Relaxed structures from a DFT study of OH adsorbed on bare cubic TaN(100), distorted

They can include metastable forms and reference structures, such as a clean host or a free molecule. Learned potentials proposed many of the starting structures, and made any amorphous part.

A slab (HN48OTa48), relaxed in r2SCAN+rVV10 with the first 32 atoms held:
98
Lattice="12.4087 0 0 0 12.4087 0 0 0 22" pbc="T T F"
N 0 0 5
N 3.102 0 5
N 6.204 0 5
N 9.306 0 5
Ta 1.551 1.551 5
Ta 4.653 1.551 5
Ta 7.755 1.551 5
Ta 10.858 1.551 5
N 0 3.102 5
N 3.102 3.102 5
N 6.204 3.102 5
N 9.306 3.102 5
Ta 1.551 4.653 5
Ta 4.653 4.653 5
Ta 7.755 4.653 5
Ta 10.858 4.653 5
N 0 6.204 5
N 3.102 6.204 5
N 6.204 6.204 5
N 9.306 6.204 5
Ta 1.551 7.755 5
Ta 4.653 7.755 5
Ta 7.755 7.755 5
Ta 10.858 7.755 5
N 0 9.306 5
N 3.102 9.306 5
N 6.204 9.306 5
N 9.306 9.306 5
Ta 1.551 10.858 5
Ta 4.653 10.858 5
Ta 7.755 10.858 5
Ta 10.858 10.858 5
N 4.625 1.394 7.146
N 10.812 1.365 7.095
N 1.565 1.712 7.133
N 7.81 1.753 7.104
Ta 3.229 3.137 7.118
N 1.545 4.505 7.143
N 7.806 4.474 7.103
N 4.665 4.835 7.129
N 10.837 4.858 7.106
Ta 2.964 6.198 7.109
N 4.65 7.598 7.147
N 10.842 7.558 7.105
N 1.556 7.917 7.132
N 7.804 7.946 7.104
Ta 3.242 9.317 7.117
Ta 9.524 9.3 7.145
N 7.806 10.678 7.102
N 4.656 11.03 7.141
N 10.803 11.047 7.101
Ta 2.962 12.389 7.113
Ta 6.352 0.011 7.19
Ta 9.087 0.011 7.162
Ta 6.122 3.105 7.228
Ta 9.53 3.117 7.158
Ta 12.259 3.114 7.187
Ta 6.362 6.212 7.191
Ta 9.102 6.212 7.153
Ta 6.119 9.309 7.233
Ta 12.259 9.305 7.202
N 1.551 10.678 7.154
Ta 0.09 12.398 7.226
Ta 0.131 6.179 7.305
Ta 1.423 1.417 9.234
Ta 10.972 1.442 9.21
Ta 7.639 1.638 9.222
Ta 4.785 1.668 9.242
Ta 4.78 4.541 9.231
Ta 7.638 4.576 9.219
Ta 10.971 4.682 9.215
Ta 1.459 7.642 9.23
Ta 10.95 7.738 9.212
Ta 7.64 7.84 9.221
Ta 4.791 7.872 9.244
Ta 4.778 10.743 9.239
Ta 7.638 10.78 9.223
Ta 10.98 10.93 9.219
N 3.121 3.095 9.338
N 3.139 6.215 9.308
N 9.271 6.206 9.346
Ta 1.422 10.966 9.251
N 3.094 12.404 9.349
N 9.346 3.095 9.37
N 3.115 9.305 9.353
N 9.344 9.315 9.378
N 9.27 12.407 9.364
N 6.174 0.004 9.539
N 0.021 3.078 9.475
Ta 1.479 4.753 9.49
N 6.185 6.209 9.537
N 0.04 9.306 9.559
N 12.316 6.25 9.787
N 6.231 3.107 9.919
N 6.232 9.313 9.925
N 12.383 12.403 9.928
O 1.666 4.669 11.415
H 1.116 5.195 12.002

A slab (HN48OTa48), relaxed in r2SCAN+rVV10 with the first 32 atoms held:
98
Lattice="12.4087 0 0 0 12.4087 0 0 0 22" pbc="T T F"
N 0 0 5
N 3.102 0 5
N 6.204 0 5
N 9.306 0 5
Ta 1.551 1.551 5
Ta 4.653 1.551 5
Ta 7.755 1.551 5
Ta 10.858 1.551 5
N 0 3.102 5
N 3.102 3.102 5
N 6.204 3.102 5
N 9.306 3.102 5
Ta 1.551 4.653 5
Ta 4.653 4.653 5
Ta 7.755 4.653 5
Ta 10.858 4.653 5
N 0 6.204 5
N 3.102 6.204 5
N 6.204 6.204 5
N 9.306 6.204 5
Ta 1.551 7.755 5
Ta 4.653 7.755 5
Ta 7.755 7.755 5
Ta 10.858 7.755 5
N 0 9.306 5
N 3.102 9.306 5
N 6.204 9.306 5
N 9.306 9.306 5
Ta 1.551 10.858 5
Ta 4.653 10.858 5
Ta 7.755 10.858 5
Ta 10.858 10.858 5
N 4.598 1.359 7.095
N 10.843 1.382 7.144
N 1.601 1.743 7.098
N 7.794 1.699 7.133
Ta 9.454 3.116 7.111
N 1.593 4.467 7.096
N 7.751 4.477 7.135
N 4.632 4.828 7.125
N 10.86 4.833 7.144
Ta 2.897 6.202 7.147
Ta 9.161 6.19 7.115
N 4.605 7.564 7.096
N 10.835 7.595 7.146
N 1.603 7.942 7.109
N 7.768 7.916 7.122
Ta 9.437 9.329 7.113
N 1.594 10.667 7.1
N 7.742 10.678 7.149
N 4.609 11.043 7.103
N 10.877 11.024 7.148
Ta 9.18 12.372 7.118
Ta 0.158 0.004 7.194
Ta 3.337 3.115 7.159
Ta 6.051 3.093 7.161
Ta 12.324 3.106 7.23
Ta 0.151 6.212 7.194
Ta 3.32 9.306 7.162
Ta 6.051 9.294 7.199
Ta 12.325 9.303 7.238
Ta 2.881 12.406 7.162
Ta 6.291 12.401 7.232
Ta 6.268 6.179 7.267
Ta 7.639 1.421 9.228
Ta 4.779 1.46 9.212
Ta 1.43 1.632 9.218
Ta 10.986 1.668 9.238
Ta 10.979 4.535 9.242
Ta 1.427 4.579 9.214
Ta 4.783 7.674 9.229
Ta 7.653 7.652 9.241
Ta 1.429 7.844 9.223
Ta 10.988 7.87 9.243
Ta 10.982 10.74 9.246
Ta 1.435 10.782 9.221
Ta 4.778 10.941 9.224
Ta 7.63 10.972 9.248
N 3.12 3.088 9.324
N 9.325 3.098 9.341
Ta 7.615 4.783 9.252
N 3.058 6.215 9.319
N 3.07 0.003 9.363
N 9.301 6.202 9.35
N 3.136 9.307 9.361
N 9.315 9.307 9.354
N 9.306 12.404 9.353
N 6.258 3.09 9.46
Ta 4.737 4.741 9.477
N 12.376 6.21 9.539
N 6.24 9.311 9.54
N 12.375 12.407 9.541
N 6.189 0.001 9.927
N 0.024 3.104 9.912
N 0.026 9.312 9.92
N 6.256 6.278 9.954
O 4.527 4.592 11.398
H 5.076 5.154 11.955

A slab (HN48OTa48), relaxed in r2SCAN+rVV10 with the first 32 atoms held:
98
Lattice="12.4087 0 0 0 12.4087 0 0 0 22" pbc="T T F"
N 0 0 5
N 3.102 0 5
N 6.204 0 5
N 9.306 0 5
Ta 1.551 1.551 5
Ta 4.653 1.551 5
Ta 7.755 1.551 5
Ta 10.858 1.551 5
N 0 3.102 5
N 3.102 3.102 5
N 6.204 3.102 5
N 9.306 3.102 5
Ta 1.551 4.653 5
Ta 4.653 4.653 5
Ta 7.755 4.653 5
Ta 10.858 4.653 5
N 0 6.204 5
N 3.102 6.204 5
N 6.204 6.204 5
N 9.306 6.204 5
Ta 1.551 7.755 5
Ta 4.653 7.755 5
Ta 7.755 7.755 5
Ta 10.858 7.755 5
N 0 9.306 5
N 3.102 9.306 5
N 6.204 9.306 5
N 9.306 9.306 5
Ta 1.551 10.858 5
Ta 4.653 10.858 5
Ta 7.755 10.858 5
Ta 10.858 10.858 5
Ta 2.889 0.007 7.145
N 4.606 1.361 7.107
N 10.845 1.383 7.129
N 1.561 1.749 7.103
N 7.763 1.707 7.143
Ta 9.447 3.112 7.108
N 1.565 4.444 7.106
N 7.743 4.472 7.127
N 4.603 4.828 7.104
Ta 9.177 6.17 7.122
N 4.597 7.552 7.104
N 10.842 7.595 7.133
N 1.599 7.94 7.095
N 7.784 7.91 7.146
Ta 9.447 9.327 7.113
N 1.607 10.67 7.101
N 7.747 10.679 7.141
N 4.605 11.036 7.102
Ta 9.161 12.389 7.116
Ta 0.148 0 7.207
Ta 3.304 3.092 7.152
Ta 6.047 3.092 7.188
N 10.864 4.806 7.155
Ta 0.148 6.194 7.193
Ta 2.881 6.187 7.157
Ta 6.286 6.201 7.226
Ta 3.323 9.296 7.162
Ta 6.058 9.292 7.191
Ta 12.321 9.318 7.226
N 10.858 11.036 7.153
Ta 6.289 12.404 7.234
Ta 12.269 3.121 7.297
Ta 7.618 1.432 9.241
Ta 4.769 1.464 9.221
Ta 1.469 1.552 9.205
Ta 10.945 1.672 9.224
Ta 1.443 4.653 9.21
Ta 4.769 4.728 9.218
Ta 7.622 4.763 9.229
Ta 7.619 7.638 9.244
Ta 4.766 7.665 9.222
Ta 1.438 7.865 9.21
Ta 10.987 7.897 9.236
Ta 1.43 10.792 9.22
Ta 4.767 10.932 9.223
Ta 7.631 10.967 9.239
N 3.138 3.1 9.34
N 9.265 3.089 9.303
N 9.312 9.313 9.349
Ta 10.983 10.756 9.251
N 9.292 0 9.353
N 3.062 6.213 9.381
N 9.286 6.209 9.355
N 3.138 9.309 9.364
N 3.065 12.399 9.389
N 6.221 3.095 9.536
Ta 10.925 4.564 9.468
N 12.384 6.24 9.484
N 6.231 9.3 9.541
N 12.365 0.006 9.565
N 0.101 3.069 9.716
N 6.178 6.199 9.922
N 0.026 9.318 9.925
N 6.178 12.398 9.921
O 10.807 4.564 11.409
H 10.187 5.181 11.81

A slab (HN48OTa48), relaxed in r2SCAN+rVV10 with the first 32 atoms held:
98
Lattice="12.4087 0 0 0 12.4087 0 0 0 22" pbc="T T F"
N 0 0 5
N 3.102 0 5
N 6.204 0 5
N 9.306 0 5
Ta 1.551 1.551 5
Ta 4.653 1.551 5
Ta 7.755 1.551 5
Ta 10.858 1.551 5
N 0 3.102 5
N 3.102 3.102 5
N 6.204 3.102 5
N 9.306 3.102 5
Ta 1.551 4.653 5
Ta 4.653 4.653 5
Ta 7.755 4.653 5
Ta 10.858 4.653 5
N 0 6.204 5
N 3.102 6.204 5
N 6.204 6.204 5
N 9.306 6.204 5
Ta 1.551 7.755 5
Ta 4.653 7.755 5
Ta 7.755 7.755 5
Ta 10.858 7.755 5
N 0 9.306 5
N 3.102 9.306 5
N 6.204 9.306 5
N 9.306 9.306 5
Ta 1.551 10.858 5
Ta 4.653 10.858 5
Ta 7.755 10.858 5
Ta 10.858 10.858 5
Ta 2.965 0.006 7.13
N 4.646 1.378 7.135
N 10.821 1.375 7.107
N 1.55 1.716 7.112
N 7.741 1.755 7.091
Ta 3.251 3.102 7.09
Ta 9.488 3.102 7.149
N 7.741 4.449 7.091
N 1.549 4.488 7.112
N 4.646 4.826 7.135
N 10.821 4.828 7.107
Ta 2.965 6.198 7.13
N 4.651 7.582 7.148
N 10.815 7.565 7.106
N 1.578 7.931 7.149
N 7.824 7.94 7.106
Ta 3.269 9.306 7.12
N 1.578 10.681 7.149
N 7.824 10.672 7.106
N 4.651 11.031 7.148
N 10.815 11.047 7.106
Ta 6.341 0.004 7.226
Ta 9.114 0.018 7.152
Ta 12.255 3.102 7.185
Ta 0.092 6.212 7.223
Ta 6.341 6.2 7.226
Ta 9.114 6.186 7.152
Ta 6.129 9.306 7.218
Ta 9.541 9.306 7.158
Ta 12.284 9.306 7.181
Ta 0.091 12.401 7.223
Ta 6.013 3.102 7.298
Ta 1.432 1.43 9.218
Ta 7.753 1.458 9.187
Ta 10.988 1.47 9.216
N 2.997 3.102 9.226
Ta 7.753 4.746 9.187
Ta 10.988 4.734 9.216
Ta 1.432 4.773 9.218
Ta 1.422 7.653 9.245
Ta 10.971 7.664 9.227
Ta 7.648 7.823 9.221
Ta 7.648 10.79 9.221
Ta 10.971 10.949 9.227
Ta 1.422 10.96 9.245
N 9.381 3.102 9.337
Ta 4.784 7.861 9.25
N 3.12 9.306 9.348
N 9.335 9.306 9.347
Ta 4.784 10.751 9.25
N 3.081 -0.001 9.366
Ta 4.762 1.758 9.383
Ta 4.762 4.446 9.383
N 3.081 6.205 9.366
N 9.296 6.242 9.442
N 9.296 12.371 9.442
N 0.016 3.102 9.519
N 6.468 3.102 9.507
N 0.023 9.306 9.547
N 6.161 0.031 9.575
N 6.161 6.173 9.575
N 12.402 6.209 9.926
N 6.245 9.306 9.905
N 12.402 12.404 9.926
O 4.675 3.102 11.164
H 3.812 3.102 11.592

A slab (HN48OTa48), relaxed in rev-vdW-DF2 with the first 32 atoms held:
98
Lattice="12.4534 0 0 0 12.4534 0 0 0 22.0792" pbc="T T F"
N 0 0 5.018
N 3.113 0 5.018
N 6.226 0 5.018
N 9.339 0 5.018
Ta 1.557 1.557 5.018
Ta 4.67 1.557 5.018
Ta 7.783 1.557 5.018
Ta 10.897 1.557 5.018
N 0 3.113 5.018
N 3.113 3.113 5.018
N 6.226 3.113 5.018
N 9.339 3.113 5.018
Ta 1.557 4.67 5.018
Ta 4.67 4.67 5.018
Ta 7.783 4.67 5.018
Ta 10.897 4.67 5.018
N 0 6.226 5.018
N 3.113 6.226 5.018
N 6.226 6.226 5.018
N 9.339 6.226 5.018
Ta 1.557 7.783 5.018
Ta 4.67 7.783 5.018
Ta 7.783 7.783 5.018
Ta 10.897 7.783 5.018
N 0 9.339 5.018
N 3.113 9.339 5.018
N 6.226 9.339 5.018
N 9.339 9.339 5.018
Ta 1.557 10.897 5.018
Ta 4.67 10.897 5.018
Ta 7.783 10.897 5.018
Ta 10.897 10.897 5.018
N 10.875 1.378 7.138
N 7.811 1.747 7.148
N 7.811 4.49 7.148
N 10.882 4.86 7.148
Ta 2.966 6.223 7.148
N 10.881 7.601 7.15
N 7.811 7.965 7.147
N 7.81 10.724 7.147
N 10.867 11.081 7.148
Ta 6.356 0.008 7.236
Ta 9.155 0.008 7.184
N 4.651 1.398 7.171
N 1.563 1.719 7.154
Ta 3.241 3.132 7.162
Ta 9.529 3.119 7.18
Ta 12.319 3.127 7.219
N 1.554 4.521 7.165
N 4.667 4.843 7.153
Ta 6.363 6.229 7.236
Ta 9.161 6.229 7.175
N 4.666 7.622 7.168
N 1.561 7.947 7.16
Ta 3.253 9.344 7.162
Ta 9.526 9.343 7.168
Ta 12.318 9.34 7.239
N 1.56 10.724 7.17
N 4.669 11.063 7.163
Ta 2.975 12.444 7.16
Ta 6.125 3.114 7.258
Ta 0.13 6.207 7.308
Ta 6.128 9.34 7.262
Ta 0.103 12.447 7.257
Ta 1.459 1.449 9.266
Ta 10.973 1.494 9.251
Ta 4.774 1.632 9.276
Ta 7.7 1.577 9.263
Ta 4.767 4.586 9.261
Ta 7.697 4.654 9.262
Ta 10.977 4.679 9.259
Ta 1.474 7.702 9.268
Ta 7.697 7.807 9.263
Ta 10.971 7.779 9.261
Ta 4.775 7.87 9.273
Ta 4.764 10.82 9.271
Ta 7.699 10.88 9.266
Ta 10.985 10.921 9.264
Ta 1.462 10.973 9.28
N 3.121 3.101 9.392
N 9.373 3.108 9.424
N 3.147 6.241 9.361
N 9.303 6.228 9.428
N 3.114 9.342 9.414
N 9.37 9.343 9.429
N 3.119 12.448 9.416
N 9.306 12.449 9.447
N 0.011 3.088 9.518
Ta 1.49 4.748 9.512
N 6.2 0.001 9.623
N 6.199 6.23 9.61
N 0.029 9.339 9.613
N 12.377 6.258 9.737
N 6.27 3.113 9.777
N 6.268 9.348 9.785
N 12.419 12.443 9.802
O 1.659 4.684 11.45
H 1.12 5.237 12.039

A slab (HN48OTa48), relaxed in vdW-DF2 with the first 32 atoms held:
98
Lattice="12.7711 0 0 0 12.7711 0 0 0 22.6424" pbc="T T F"
N 0 0 5.146
N 3.193 0 5.146
N 6.385 0 5.146
N 9.578 0 5.146
Ta 1.596 1.596 5.146
Ta 4.789 1.596 5.146
Ta 7.981 1.596 5.146
Ta 11.175 1.596 5.146
N 0 3.193 5.146
N 3.193 3.193 5.146
N 6.385 3.193 5.146
N 9.578 3.193 5.146
Ta 1.596 4.789 5.146
Ta 4.789 4.789 5.146
Ta 7.981 4.789 5.146
Ta 11.175 4.789 5.146
N 0 6.385 5.146
N 3.193 6.385 5.146
N 6.385 6.385 5.146
N 9.578 6.385 5.146
Ta 1.596 7.981 5.146
Ta 4.789 7.981 5.146
Ta 7.981 7.981 5.146
Ta 11.175 7.981 5.146
N 0 9.578 5.146
N 3.193 9.578 5.146
N 6.385 9.578 5.146
N 9.578 9.578 5.146
Ta 1.596 11.175 5.146
Ta 4.789 11.175 5.146
Ta 7.981 11.175 5.146
Ta 11.175 11.175 5.146
N 11.118 1.388 7.322
N 1.642 1.689 7.338
N 8.04 1.802 7.323
Ta 3.225 3.364 7.337
N 8.034 4.625 7.327
N 1.482 4.683 7.341
N 11.126 4.95 7.338
Ta 3.135 6.251 7.332
N 11.129 7.773 7.316
N 1.638 8.059 7.342
N 8.047 8.189 7.324
Ta 3.256 9.715 7.333
N 8.036 11.011 7.33
N 11.124 11.344 7.33
Ta 3.133 12.637 7.331
Ta 6.571 0.033 7.407
Ta 9.337 0.019 7.377
N 4.733 1.518 7.359
Ta 9.82 3.181 7.378
Ta 12.573 3.171 7.385
N 4.896 4.936 7.375
Ta 6.582 6.422 7.406
Ta 9.351 6.401 7.376
N 4.748 7.894 7.361
Ta 12.585 9.543 7.41
Ta 9.825 9.566 7.37
N 1.505 11.018 7.396
N 4.885 11.325 7.39
Ta 6.346 3.202 7.516
Ta 6.342 9.589 7.515
Ta 0.049 12.748 7.512
Ta 0.061 6.342 7.564
Ta 1.444 1.437 9.529
Ta 11.314 1.448 9.537
Ta 4.924 1.758 9.541
Ta 7.85 4.683 9.548
Ta 4.938 8.139 9.544
N 3.156 0.008 9.598
Ta 7.825 1.724 9.55
N 3.216 3.216 9.597
N 9.582 3.184 9.574
Ta 4.947 4.658 9.565
Ta 11.374 4.92 9.582
N 3.191 6.394 9.571
N 9.587 6.379 9.589
Ta 1.454 7.804 9.551
Ta 11.313 7.872 9.559
Ta 7.832 8.117 9.55
N 3.236 9.588 9.598
N 9.589 9.587 9.592
Ta 4.944 11.035 9.575
Ta 7.844 11.077 9.55
Ta 1.45 11.316 9.583
Ta 11.323 11.275 9.551
N 9.566 12.764 9.596
N 0.022 3.186 9.714
N 6.342 0.023 9.79
N 6.364 6.404 9.785
N 0.044 9.569 9.786
Ta 1.53 4.899 9.879
N 6.412 3.203 10.293
N 6.411 9.59 10.301
N 12.752 12.766 10.302
N 12.684 6.466 10.364
O 1.749 4.755 11.825
H 1.211 5.288 12.432

A slab (HN48OTa48), relaxed in RPBE with the first 32 atoms held:
98
Lattice="12.5552 0 0 0 12.5552 0 0 0 22.2596" pbc="T T F"
N 0 0 5.059
N 3.139 0 5.059
N 6.277 0 5.059
N 9.416 0 5.059
Ta 1.569 1.569 5.059
Ta 4.708 1.569 5.059
Ta 7.846 1.569 5.059
Ta 10.986 1.569 5.059
N 0 3.139 5.059
N 3.139 3.139 5.059
N 6.277 3.139 5.059
N 9.416 3.139 5.059
Ta 1.569 4.708 5.059
Ta 4.708 4.708 5.059
Ta 7.846 4.708 5.059
Ta 10.986 4.708 5.059
N 0 6.277 5.059
N 3.139 6.277 5.059
N 6.277 6.277 5.059
N 9.416 6.277 5.059
Ta 1.569 7.846 5.059
Ta 4.708 7.846 5.059
Ta 7.846 7.846 5.059
Ta 10.986 7.846 5.059
N 0 9.416 5.059
N 3.139 9.416 5.059
N 6.277 9.416 5.059
N 9.416 9.416 5.059
Ta 1.569 10.986 5.059
Ta 4.708 10.986 5.059
Ta 7.846 10.986 5.059
Ta 10.986 10.986 5.059
N 4.678 1.411 7.231
N 10.944 1.39 7.184
N 1.586 1.732 7.215
N 7.895 1.766 7.193
Ta 3.261 3.169 7.212
Ta 9.623 3.153 7.248
N 7.89 4.533 7.192
N 1.566 4.56 7.226
N 4.711 4.887 7.213
N 10.97 4.905 7.197
Ta 2.999 6.271 7.203
Ta 9.226 6.282 7.242
N 4.702 7.686 7.229
N 10.97 7.659 7.196
N 1.576 8.011 7.214
N 7.891 8.029 7.193
Ta 3.276 9.423 7.211
Ta 9.618 9.415 7.236
N 1.575 10.807 7.235
N 7.889 10.812 7.19
N 4.707 11.156 7.224
N 10.935 11.172 7.191
Ta 3.002 12.538 7.208
Ta 6.411 0.012 7.276
Ta 9.209 0.01 7.253
Ta 6.195 3.141 7.291
Ta 12.42 3.152 7.271
Ta 6.421 6.284 7.276
Ta 6.194 9.417 7.298
Ta 12.417 9.417 7.284
Ta 0.086 12.544 7.289
Ta 0.131 6.251 7.364
Ta 1.437 1.433 9.334
Ta 11.09 1.464 9.316
Ta 7.74 1.649 9.329
Ta 4.842 1.684 9.344
Ta 4.84 4.599 9.331
Ta 7.738 4.638 9.327
Ta 11.09 4.74 9.323
Ta 1.474 7.744 9.331
Ta 11.074 7.826 9.322
Ta 7.739 7.926 9.329
Ta 4.846 7.961 9.345
Ta 4.833 10.876 9.341
Ta 7.738 10.914 9.33
Ta 11.097 11.052 9.329
N 3.166 6.292 9.433
Ta 1.44 11.089 9.352
N 3.168 3.134 9.46
N 9.458 3.133 9.504
N 9.376 6.279 9.485
N 3.158 9.416 9.483
N 9.457 9.423 9.514
N 3.121 12.55 9.477
N 9.376 12.554 9.504
N 0.011 3.114 9.592
Ta 1.494 4.808 9.614
N 6.254 0.004 9.665
N 6.265 6.284 9.663
N 0.029 9.417 9.684
N 12.466 6.324 9.89
N 6.31 3.142 10.009
N 6.308 9.424 10.013
N 12.524 12.545 10.02
O 1.672 4.724 11.569
H 1.112 5.272 12.139
